Relaxed surfaces of SePt2Ra6 (C2/m)

Miller indices refer to the conventional cell with roughly a = 8.3 Å, b = 14.3 Å, c = 8.2 Å, beta = 109.8°. A slab's termination, or an adsorbate's site, needn't be the most stable one. Unless it was free, the lattice is the bulk crystal's, which may come from another functional.

A (001) slab (4 Pt, 12 Ra and 2 Se atoms), relaxed in r2SCAN:
18
Lattice="8.2927 0 0 -4.1249 7.194 0 0 0 27.2473" pbc="T T F"
Ra 3.494 1.15 7.968
Ra -0.74 3.604 7.968
Ra 3.506 6.052 7.972
Pt 6.227 1.207 9.666
Se 2.083 3.596 9.738
Pt -2.051 6.002 9.666
Ra 0.629 1.085 11.467
Ra 4.99 3.608 11.458
Ra 0.648 6.124 11.458
Ra 6.048 1.13 15.79
Ra 2.117 3.654 15.781
Ra -2.028 5.809 15.79
Se 0.662 1.143 17.51
Pt 4.811 3.532 17.581
Pt 0.671 5.93 17.581
Ra 3.486 1.135 19.279
Ra -0.749 3.588 19.279
Ra 3.407 5.881 19.275
